Relaxed structures: P-6m2 WC(10-10) on Fm-3m Co2FeAl(100)

2 cells of WC(10-10) on 1 of Co2FeAl(100), with [1-21-3] along [011]; the film is strained by −0.4% and −2.9% in the plane and +1.0% along its normal. The learned potential PET-MAD placed the film on the substrate, for up to three pairs of terminations. DFT then relaxed up to 6 Å on each side of the interface, with the rest of the substrate held and the rest of the film rigid, and the same atoms of each slab alone.

The interface (5 Al, 10 C, 10 Co, 5 Fe and 10 W atoms), relaxed in r2SCAN+rVV10:
40
Lattice="3.9907 0 0 0 3.9907 0 0 0 38.4" pbc="T T F"
Co 1.995 0 6.6
Co 0 1.995 6.6
Fe 0 0 8.011
Al 1.995 1.995 8.011
Co 1.995 0 9.421
Co 0 1.995 9.421
Al 0 0 10.832
Fe 1.995 1.995 10.832
Co 1.995 0 12.243
Co 0 1.995 12.243
Fe 0 0 13.654
Al 1.995 1.995 13.654
Co 1.995 0.001 15.048
Co 3.99 1.996 15.048
Al 3.99 0.002 16.457
Fe 1.994 1.997 16.455
Co 1.994 0.003 17.864
Co 3.989 1.998 17.864
Fe 3.989 0.004 19.307
Al 1.994 1.999 19.319
C 0.976 0.984 20.915
C 3.009 3.017 20.915
W 2.998 0.995 21.739
W 0.987 3.006 21.739
C 1.992 0.006 23.419
C 3.987 2.001 23.419
W 3.988 0.006 24.276
W 1.992 2.001 24.279
C 0.995 1.002 25.961
C 2.991 2.998 25.961
W 2.989 1.005 26.818
W 0.994 3.001 26.818
C 1.988 0.005 28.501
C 3.984 2.001 28.501
W 3.985 0.008 29.368
W 1.99 2.004 29.368
C 0.991 1.005 31.071
C 2.986 3.001 31.071
W 2.988 1.007 31.834
W 0.993 3.003 31.834

The strained slab of P-6m2 WC(10-10) alone (10 C and 10 W atoms), relaxed in r2SCAN+rVV10:
20
Lattice="3.9907 0 0 0 3.9907 0 0 0 24" pbc="T T F"
C 0.994 1.001 6.612
C 2.99 2.996 6.612
W 2.99 1.001 7.253
W 0.994 2.996 7.253
C 1.992 0.003 8.962
C 3.987 1.998 8.962
W 3.987 0.003 9.815
W 1.992 1.998 9.815
C 0.995 1 11.504
C 2.99 2.995 11.504
W 2.988 1.003 12.36
W 0.993 2.998 12.36
C 1.988 0.003 14.043
C 3.983 1.998 14.043
W 3.985 0.006 14.911
W 1.989 2.001 14.911
C 0.99 1.003 16.614
C 2.986 2.998 16.614
W 2.987 1.005 17.377
W 0.992 3 17.377

The interface (5 Al, 10 C, 10 Co, 5 Fe and 10 W atoms), relaxed in r2SCAN+rVV10:
40
Lattice="3.9907 0 0 0 3.9907 0 0 0 38.4" pbc="T T F"
Al 0 0 6.662
Fe 1.995 1.995 6.662
Co 1.995 0 8.073
Co 0 1.995 8.073
Fe 0 0 9.484
Al 1.995 1.995 9.484
Co 1.995 0 10.895
Co 0 1.995 10.895
Al 0 0 12.306
Fe 1.995 1.995 12.306
Co 1.995 0 13.717
Co 0 1.995 13.717
Fe 0 0 15.122
Al 1.995 1.995 15.12
Co 1.995 0 16.558
Co 3.99 1.995 16.558
Al 3.99 0 17.947
Fe 1.995 1.995 17.924
Co 1.994 0 19.384
Co 3.99 1.996 19.384
C 2.99 0.999 20.796
C 0.998 2.992 20.796
W 0.996 0.997 21.637
W 2.992 2.994 21.637
C 3.989 0 23.317
C 1.994 1.996 23.317
W 1.994 0 24.183
W 3.989 1.996 24.183
C 2.992 0.997 25.867
C 0.997 2.992 25.867
W 0.995 1 26.724
W 2.99 2.995 26.724
C 1.99 1.995 28.407
C 3.985 3.99 28.407
W 1.991 0.003 29.274
W 3.987 1.998 29.274
C 2.988 1 30.977
C 0.992 2.995 30.977
W 0.994 1.002 31.74
W 2.99 2.997 31.74
